Relaxed structures: Ibam V6Si5(011) on Cmcm TaB(111)

1 cell of V6Si5(011) on 3 of TaB(111), with [100] along [3-1-2]; the film is strained by +2.0% and −2.5% in the plane and +0.3% along its normal. The learned potential PET-MAD placed the film on the substrate, for up to three pairs of terminations. DFT then relaxed up to 6 Å on each side of the interface, with the rest of the substrate held and the rest of the film rigid, and the same atoms of each slab alone.

The interface (36 B, 30 Si, 36 Ta and 36 V atoms), relaxed in r2SCAN+rVV10:
138
Lattice="-5.7217 4.4779 0 -7.9063 -4.4779 0 0 0 40.32" pbc="T T F"
B -11.219 -0.593 7.195
B -6.676 -0.593 7.195
B -2.133 -0.593 7.195
Ta -13.497 0.031 7.337
Ta -8.955 0.031 7.337
Ta -4.412 0.031 7.337
Ta -10.037 -2.673 7.782
Ta -5.495 -2.673 7.782
B -7.765 -1.948 7.77
Ta -6.674 1.805 7.782
B -8.944 2.53 7.77
B -4.402 2.53 7.77
B -8.872 -1.234 9.302
B -4.329 -1.234 9.302
B -5.508 3.244 9.302
Ta -11.143 -0.523 9.514
Ta -6.6 -0.523 9.514
Ta -2.058 -0.523 9.514
Ta -7.696 -3.246 9.922
Ta -8.875 1.232 9.922
Ta -4.332 1.232 9.922
B -9.969 -2.534 10.119
B -5.426 -2.534 10.119
B -6.605 1.944 10.119
B -11.069 -1.822 11.497
B -6.526 -1.822 11.497
B -7.705 2.656 11.497
Ta -8.798 -1.105 11.679
Ta -4.255 -1.105 11.679
Ta -5.434 3.373 11.679
Ta -11.07 0.649 12.131
Ta -6.528 0.649 12.131
Ta -1.985 0.649 12.131
B -7.62 -3.114 12.319
B -8.799 1.364 12.319
B -4.256 1.364 12.319
B -8.713 -2.391 13.681
B -9.892 2.087 13.681
B -5.349 2.087 13.681
Ta -10.984 -1.676 13.868
Ta -6.441 -1.676 13.868
Ta -7.62 2.802 13.868
Ta -13.249 0.075 14.327
Ta -8.717 0.076 14.318
Ta -4.168 0.078 14.323
B -10.981 0.793 14.521
B -6.437 0.802 14.504
B -1.894 0.804 14.502
B -6.353 -2.971 15.883
B -7.54 1.511 15.854
B -2.995 1.514 15.882
Ta -8.624 -2.25 16.059
Ta -4.094 -2.246 16.084
Ta -5.259 2.217 16.082
Ta -6.356 -0.499 16.502
Ta -1.823 -0.499 16.476
Ta -10.893 -0.504 16.554
B -13.156 0.191 16.715
B -8.63 0.219 16.684
B -4.073 0.227 16.7
B -8.519 -3.563 18.024
B -9.726 0.949 18.135
B -5.215 0.946 18.146
Ta -7.494 1.677 18.179
Ta -6.262 -2.858 18.278
Ta -2.9 1.67 18.267
Ta -8.521 -1.031 18.701
B -1.713 -0.31 18.723
Ta -4.033 -1.024 18.778
B -6.274 -0.421 18.786
Ta -5.188 3.346 18.851
B -10.764 -0.372 18.965
V -8.482 -3.346 20.163
V -9.552 1.225 20.443
Si -7.63 3.077 20.397
Si -4.218 1.198 20.515
V -6.586 0.79 20.572
V -6.162 -1.663 20.709
Si -11.92 0.401 20.798
V -10.538 -1.607 21.043
Si -8.321 -0.825 21.227
V -5.566 3.249 21.828
Si -2.207 0.499 21.883
V -4.111 -0.97 22.091
V -7.986 -2.978 22.43
Si -7.703 1.953 22.456
Si -5.679 -2.578 23.08
V -6.865 -0.341 23.129
Si -4.745 1.272 23.117
Si -9.329 -1.048 23.418
V -11.795 -0.656 23.772
Si -0.578 -0.222 24.101
V -9.307 1.265 24.054
V -2.438 1.376 24.147
Si -2.771 -0.973 24.648
V -7.627 -2.461 24.71
V -6.571 1.947 24.729
V -5.215 -0.637 25.057
Si -7.676 -0.089 25.49
Si -4.311 1.911 25.553
Si -11.179 1.272 25.713
V -10.044 -1.04 26.045
Si -9.116 -3.348 26.416
V -12.82 -0.325 26.391
V -8.894 1.85 26.415
V -7.212 -1.95 26.991
V -3.287 0.227 27.017
Si -6.991 3.249 26.989
V -6.069 0.935 27.366
Si -4.929 -1.367 27.693
Si -3.893 2.468 27.855
Si -8.416 0.026 28.011
V -10.872 0.578 28.302
V -9.503 -2.044 28.628
Si -7.617 -3.659 28.657
V -8.466 2.405 28.674
V -6.803 -1.412 29.271
Si -1.943 0.171 29.304
V -5.774 3.028 29.315
V -4.398 0.457 29.641
Si -6.868 0.956 29.979
Si -11.343 -1.453 30.119
Si -4.614 -2.053 30.239
V -9.202 0.054 30.635
V -11.972 0.778 30.82
Si -8.305 -2.315 30.909
V -8.057 2.966 31.049
V -2.526 1.323 31.615
V -6.436 -0.868 31.673
Si -0.403 -0.079 31.74
V -5.264 2.007 31.659
Si -4.198 -0.283 32.372
Si -11.025 -0.839 32.476
Si -7.605 1.087 32.629
V -10.126 1.6 32.577
V -8.687 -1.08 32.962
Si -6.822 -2.748 33.193
V -2.03 -0.988 33.212

The strained slab of Ibam V6Si5(011) alone (30 Si and 36 V atoms), relaxed in r2SCAN+rVV10:
66
Lattice="-5.7217 4.4779 0 -7.9063 -4.4779 0 0 0 26.88" pbc="T T F"
V -8.323 -3.616 6.839
Si -3.618 -1.786 6.887
V -7.47 0.957 7.159
Si -8.548 -1.231 7.432
V -6.006 -1.702 7.486
Si -5.107 0.679 7.588
Si -11.926 0.201 7.831
Si -2.099 -0.061 8.251
V -9.662 0.776 8.411
V -3.033 2.312 8.495
V -5.692 3.032 8.503
V -8.104 -3.06 9.087
Si -7.821 2.224 9.219
V -4.148 -0.876 9.284
V -6.955 -0.172 9.444
Si -5.8 -2.527 9.843
Si -4.834 1.322 10.004
Si -9.283 -1.061 10.135
V -11.742 -0.564 10.451
Si -0.562 -0.259 10.819
V -9.335 1.292 10.832
V -2.468 1.335 10.78
V -7.661 -2.508 11.44
Si -2.777 -0.943 11.466
V -6.615 1.954 11.506
V -5.218 -0.666 11.794
Si -7.681 -0.119 12.13
Si -4.324 1.914 12.291
Si -11.192 1.275 12.452
V -10.058 -1.036 12.783
V -12.834 -0.322 13.129
Si -9.13 -3.345 13.155
V -8.908 1.853 13.153
V -7.226 -1.947 13.73
Si -7.005 3.253 13.728
V -3.3 0.231 13.755
V -6.083 0.939 14.104
Si -4.943 -1.364 14.432
Si -3.906 2.471 14.594
Si -8.429 0.03 14.749
V -10.885 0.581 15.041
Si -7.631 -3.655 15.396
V -9.517 -2.04 15.366
V -8.48 2.408 15.412
V -6.817 -1.409 16.009
Si -1.956 0.174 16.042
V -5.787 3.031 16.054
V -4.412 0.461 16.38
Si -6.882 0.959 16.717
Si -11.356 -1.45 16.857
Si -4.628 -2.05 16.978
V -9.216 0.058 17.374
Si -8.319 -2.311 17.648
V -11.986 0.782 17.559
V -8.07 2.969 17.787
V -6.449 -0.865 18.411
V -2.54 1.327 18.354
V -5.277 2.01 18.398
Si -0.417 -0.076 18.479
Si -4.212 -0.279 19.111
Si -11.038 -0.836 19.215
V -10.139 1.604 19.315
Si -7.619 1.09 19.367
V -8.701 -1.077 19.7
Si -6.836 -2.745 19.932
V -2.043 -0.985 19.951

The interface (36 B, 30 Si, 36 Ta and 36 V atoms), relaxed in r2SCAN+rVV10:
138
Lattice="-5.7217 4.4779 0 -7.9063 -4.4779 0 0 0 40.32" pbc="T T F"
B -11.219 -0.593 7.196
B -6.676 -0.593 7.196
B -2.133 -0.593 7.196
Ta -13.497 0.031 7.338
Ta -8.955 0.031 7.338
Ta -4.412 0.031 7.338
Ta -10.037 -2.673 7.783
Ta -5.495 -2.673 7.783
B -7.765 -1.948 7.771
Ta -6.674 1.805 7.783
B -8.944 2.53 7.771
B -4.402 2.53 7.771
B -8.872 -1.234 9.303
B -4.329 -1.234 9.303
B -5.508 3.244 9.303
Ta -11.143 -0.523 9.515
Ta -6.6 -0.523 9.515
Ta -2.058 -0.523 9.515
Ta -7.696 -3.246 9.924
Ta -8.875 1.232 9.924
Ta -4.332 1.232 9.924
B -9.969 -2.534 10.12
B -5.426 -2.534 10.12
B -6.605 1.944 10.12
B -11.069 -1.822 11.498
B -6.526 -1.822 11.498
B -7.705 2.656 11.498
Ta -8.798 -1.105 11.681
Ta -4.255 -1.105 11.681
Ta -5.434 3.373 11.681
Ta -11.07 0.649 12.133
Ta -6.528 0.649 12.133
Ta -1.985 0.649 12.133
B -7.62 -3.114 12.32
B -8.799 1.364 12.32
B -4.256 1.364 12.32
B -8.713 -2.391 13.683
B -9.892 2.087 13.683
B -5.349 2.087 13.683
Ta -10.984 -1.676 13.87
Ta -6.441 -1.676 13.87
Ta -7.62 2.802 13.87
Ta -13.248 0.083 14.313
Ta -8.714 0.082 14.318
Ta -4.165 0.071 14.335
B -10.977 0.807 14.514
B -6.441 0.789 14.504
B -1.899 0.793 14.509
B -6.343 -2.947 15.897
B -7.536 1.508 15.885
B -2.992 1.516 15.89
Ta -8.639 -2.25 16.043
Ta -5.266 2.216 16.025
Ta -4.078 -2.258 16.12
Ta -10.892 -0.48 16.52
Ta -6.346 -0.509 16.506
Ta -1.819 -0.488 16.524
B -7.429 -4.19 16.654
B -8.61 0.23 16.668
B -4.066 0.2 16.732
B -5.162 0.889 18.002
B -8.53 -3.498 18.058
B -9.719 0.94 18.208
Ta -7.454 1.61 18.281
Ta -2.93 1.675 18.345
Ta -6.247 -2.871 18.357
Ta -5.25 3.397 18.473
Ta -8.513 -1.086 18.556
Ta -3.97 -1.097 18.85
B -10.755 -0.396 18.915
B -6.223 -0.44 18.898
B -1.712 -0.251 18.907
V -5.284 1.15 20.103
V -8.328 -3.384 20.315
Si -6.766 3.065 20.518
Si -9.859 -1.505 20.629
V -9.686 0.931 20.616
V -12.137 -0.917 20.66
Si -7.431 -0.261 20.665
V -2.848 0.736 20.971
V -5.195 -0.834 21.616
Si -6.116 -3.267 21.785
Si -2.956 -1.585 21.87
Si -4.86 1.696 22.355
V -7.168 1.154 22.576
Si -9.235 -2.677 22.75
V -6.045 4.037 22.72
V -11.148 -1.115 22.859
Si -9.02 -0.264 23.196
V -7.114 -1.749 23.409
V -3.145 0.343 23.415
V -10.031 1.961 23.776
Si -5.458 -0.163 24.069
Si -12.17 0.557 24.243
Si -7.675 2.868 24.407
V -5.229 2.36 24.763
V -7.631 0.515 25.036
V -0.871 0.48 25.078
Si -2.769 2.075 25.108
Si -8.44 -1.713 25.662
V -3.596 -0.151 25.667
V -10.345 -0.118 25.695
V -6.009 -2.026 26.044
Si -9.262 1.937 26.37
Si -12.645 -0.1 26.529
Si -5.777 0.538 26.689
V -6.912 2.85 27.021
V -8.061 -0.04 27.39
Si -2.118 0.68 27.392
V -4.136 2.136 27.367
V -7.947 -2.895 27.993
Si -9.964 -1.439 27.965
V -4.022 -0.718 27.967
V -10.864 0.898 28.317
Si -6.294 -1.293 28.657
Si -5.162 3.823 28.76
Si -8.537 1.79 28.963
V -6.088 1.22 29.256
V -1.747 -0.619 29.606
V -8.463 -0.581 29.725
Si -3.646 0.956 29.694
Si -9.286 -2.812 30.227
V -11.191 -1.227 30.218
V -4.459 -1.302 30.312
V -6.819 -3.136 30.516
Si -10.086 0.78 31.011
Si -5.617 3.174 30.952
Si -6.632 -0.594 31.394
V -7.732 1.806 31.425
V -4.955 1.048 31.898
V -8.926 -1.2 32.061
Si -2.986 -0.439 32.083
V -0.805 0.459 32.321
V -4.823 -1.925 32.529
V -11.861 -0.372 32.486
Si -2.833 1.91 32.578
Si -7.042 -2.542 33.102
Si -6.051 2.728 33.23

The strained slab of Ibam V6Si5(011) alone (30 Si and 36 V atoms), relaxed in r2SCAN+rVV10:
66
Lattice="-5.7217 4.4779 0 -7.9063 -4.4779 0 0 0 26.88" pbc="T T F"
Si -1.009 -0.517 6.72
Si -9.85 -1.231 7.24
V -6.638 1.64 7.353
V -12.282 -0.881 7.488
V -8.032 -2.961 7.598
Si -7.566 -0.582 7.697
V -2.646 1.042 7.836
V -9.466 0.975 8.153
Si -2.693 -1.383 8.37
V -5.222 -0.928 8.566
Si -6.009 -3.355 8.764
Si -4.888 1.606 8.94
V -6.042 3.944 9.314
V -7.227 1.101 9.57
Si -9.219 -2.697 9.736
V -11.202 -1.206 9.655
V -7.088 -1.759 10.247
V -3.182 0.341 10.187
Si -9.081 -0.341 10.257
V -10.012 1.995 10.588
Si -5.451 -0.165 10.977
Si -12.203 0.484 11.099
Si -7.651 2.903 11.243
V -5.209 2.347 11.595
Si -2.772 2.056 11.948
V -7.627 0.535 11.967
V -0.877 0.477 11.962
Si -8.438 -1.72 12.534
V -3.594 -0.158 12.539
V -10.342 -0.125 12.567
V -6.007 -2.033 12.917
Si -9.259 1.93 13.243
Si -12.643 -0.107 13.401
Si -5.775 0.531 13.561
V -6.909 2.843 13.893
V -4.133 2.129 14.239
V -8.059 -0.047 14.263
Si -2.115 0.674 14.264
Si -9.962 -1.446 14.837
V -4.019 -0.725 14.839
V -7.945 -2.902 14.865
V -10.861 0.892 15.189
Si -6.292 -1.3 15.529
Si -5.159 3.816 15.632
Si -8.535 1.783 15.835
V -6.086 1.213 16.129
V -1.745 -0.626 16.479
V -8.46 -0.587 16.597
Si -3.644 0.95 16.567
Si -9.284 -2.819 17.099
V -11.188 -1.234 17.091
V -4.457 -1.309 17.184
V -6.817 -3.143 17.388
Si -5.615 3.167 17.825
Si -10.084 0.773 17.883
Si -6.63 -0.601 18.266
V -7.73 1.799 18.297
V -4.953 1.042 18.77
V -8.924 -1.206 18.933
Si -2.983 -0.446 18.955
V -0.802 0.452 19.193
V -4.82 -1.932 19.401
V -11.859 -0.378 19.359
Si -2.831 1.903 19.45
Si -7.04 -2.548 19.974
Si -6.049 2.721 20.102

The interface (36 B, 30 Si, 36 Ta and 36 V atoms), relaxed in r2SCAN+rVV10:
138
Lattice="-5.7217 4.4779 0 -7.9063 -4.4779 0 0 0 40.32" pbc="T T F"
B -11.219 -0.593 7.138
B -6.676 -0.593 7.138
B -2.133 -0.593 7.138
Ta -13.497 0.031 7.28
Ta -8.955 0.031 7.28
Ta -4.412 0.031 7.28
Ta -10.037 -2.673 7.725
Ta -5.495 -2.673 7.725
B -7.765 -1.948 7.713
Ta -6.674 1.805 7.725
B -8.944 2.53 7.713
B -4.402 2.53 7.713
B -8.872 -1.234 9.245
B -4.329 -1.234 9.245
B -5.508 3.244 9.245
Ta -11.143 -0.523 9.457
Ta -6.6 -0.523 9.457
Ta -2.058 -0.523 9.457
Ta -7.696 -3.246 9.866
Ta -8.875 1.232 9.866
Ta -4.332 1.232 9.866
B -9.969 -2.534 10.062
B -5.426 -2.534 10.062
B -6.605 1.944 10.062
B -11.069 -1.822 11.44
B -6.526 -1.822 11.44
B -7.705 2.656 11.44
Ta -8.798 -1.105 11.623
Ta -4.255 -1.105 11.623
Ta -5.434 3.373 11.623
Ta -11.07 0.649 12.075
Ta -6.528 0.649 12.075
Ta -1.985 0.649 12.075
B -7.62 -3.114 12.262
B -8.799 1.364 12.262
B -4.256 1.364 12.262
B -8.713 -2.391 13.625
B -9.892 2.087 13.625
B -5.349 2.087 13.625
Ta -10.984 -1.676 13.812
Ta -6.441 -1.676 13.812
Ta -7.62 2.802 13.812
Ta -13.254 0.082 14.285
Ta -8.71 0.069 14.261
Ta -4.169 0.084 14.252
B -1.893 0.804 14.45
B -10.991 0.782 14.455
B -6.437 0.802 14.454
B -7.526 1.505 15.804
B -2.991 1.522 15.815
B -6.363 -2.967 15.866
Ta -8.618 -2.262 16.038
Ta -4.084 -2.265 15.968
Ta -5.272 2.238 16.021
Ta -10.907 -0.491 16.476
Ta -6.346 -0.504 16.456
Ta -1.806 -0.48 16.457
B -8.607 0.186 16.623
B -4.075 0.274 16.587
B -13.16 0.209 16.703
B -9.695 0.896 17.871
B -5.162 0.945 17.998
B -8.572 -3.531 18.099
Ta -7.425 1.616 18.209
Ta -2.945 1.687 18.194
Ta -6.28 -2.865 18.38
Ta -3.996 -1.108 18.446
Ta -8.547 -1.102 18.671
Ta -5.231 3.43 18.742
B -6.165 -0.4 18.805
B -1.758 -0.407 18.808
B -10.817 -0.437 18.929
Si -9.717 1.15 19.865
Si -3.135 0.337 20.327
V -8.782 -3.474 20.367
Si -7.03 0.304 20.577
V -7.828 2.68 20.64
V -4.933 -1.187 20.815
V -5.079 1.635 20.83
Si -7.069 -2.033 21.023
V -11.709 0.168 21.348
V -9.057 -0.619 21.413
Si -10.705 -2.208 21.772
Si -6.098 3.722 22.079
Si -9.612 1.622 22.174
V -2.868 -0.253 22.706
V -8.452 -2.848 22.83
Si -5.372 0.121 22.881
V -7.256 1.702 22.931
V -4.569 2.318 23.418
V -5.722 -2.183 23.517
Si -7.59 -0.609 23.518
V -10.041 -0.321 23.855
Si -12.486 0.217 24.105
Si -9.149 2.262 24.382
Si -2.366 1.634 24.49
V -1.194 -0.653 24.824
V -7.999 -2.308 25.179
V -4.007 0.046 25.169
Si -6.009 1.492 25.198
Si -6.095 -0.866 25.765
V -8.112 0.59 25.793
V -4.131 2.891 25.767
V -10.894 1.298 26.142
Si -9.754 -1.005 26.469
Si -2.996 -1.648 26.631
Si -7.519 -4.089 26.787
V -2.077 0.909 27.109
V -7.574 -1.7 27.49
Si -4.511 1.217 27.498
V -6.417 2.812 27.464
V -11.623 -1.018 28.046
V -4.871 -1.067 28.054
Si -6.757 0.521 28.052
V -9.19 0.828 28.4
Si -5.931 -3.124 28.747
Si -2.567 -1.057 28.89
Si -9.45 -1.682 29.035
V -8.29 -3.978 29.368
V -3.177 1.189 29.737
Si -5.197 2.618 29.745
V -7.173 -1.2 29.82
Si -5.281 0.223 30.272
V -7.283 1.695 30.324
V -11.226 -0.45 30.432
V -4.342 -2.11 30.671
Si -8.898 0.073 31.052
Si -2.081 -0.444 31.153
V -9.203 -2.447 31.423
Si -6.712 -2.954 31.575
V -5.574 3.863 31.881
V -6.685 -0.527 32.135
Si -3.651 2.325 32.252
V -4.053 -0.058 32.372
V -8.354 2.064 32.504
V -10.678 0.078 32.63
Si -5.937 1.641 32.75
Si -4.989 -2.068 33.252

The strained slab of Ibam V6Si5(011) alone (30 Si and 36 V atoms), relaxed in r2SCAN+rVV10:
66
Lattice="-5.7217 4.4779 0 -7.9063 -4.4779 0 0 0 26.88" pbc="T T F"
Si -10.06 1.151 6.698
Si -3.121 0.421 6.83
V -8.78 -3.585 7.436
Si -6.878 0.302 7.384
V -7.953 2.581 7.498
V -4.791 -1.087 7.621
Si -6.992 -2.041 7.851
V -5.035 1.641 7.907
V -9.005 -0.553 8.078
Si -10.633 -2.236 8.534
V -11.73 0.175 8.557
Si -9.631 1.583 8.989
Si -6.152 3.64 8.991
V -2.914 -0.3 9.376
V -8.445 -2.924 9.67
V -7.298 1.636 9.747
Si -5.383 0.076 9.778
Si -7.624 -0.681 10.262
V -4.538 2.283 10.265
V -5.737 -2.227 10.36
V -10.053 -0.383 10.683
Si -12.511 0.175 11.029
Si -9.158 2.221 11.214
Si -2.371 1.562 11.32
V -6.951 3.761 11.672
V -8.015 -2.324 12.028
V -4.018 -0.006 12.027
Si -6.021 1.44 12.03
Si -6.108 -0.917 12.611
V -8.125 0.539 12.639
V -4.144 2.839 12.613
V -10.908 1.247 12.987
Si -9.767 -1.056 13.315
Si -3.009 -1.699 13.477
Si -7.532 -4.14 13.633
V -2.09 0.858 13.955
V -7.587 -1.751 14.336
Si -4.524 1.166 14.344
V -6.431 2.761 14.309
V -11.636 -1.069 14.892
V -4.884 -1.119 14.9
Si -6.771 0.47 14.898
V -9.203 0.777 15.245
Si -5.944 -3.175 15.593
Si -2.581 -1.108 15.736
Si -9.463 -1.733 15.881
V -8.303 -4.029 16.213
V -3.19 1.137 16.583
Si -5.21 2.567 16.59
V -7.187 -1.251 16.666
Si -5.295 0.172 17.118
V -7.296 1.643 17.17
V -11.239 -0.502 17.278
V -4.355 -2.161 17.517
Si -8.912 0.022 17.898
Si -2.094 -0.495 17.998
V -9.216 -2.499 18.269
Si -6.725 -3.005 18.421
V -5.587 3.812 18.727
V -6.698 -0.578 18.98
Si -3.664 2.274 19.098
V -4.066 -0.109 19.218
V -8.367 2.013 19.35
V -10.692 0.027 19.476
Si -5.95 1.59 19.596
Si -5.002 -2.12 20.098
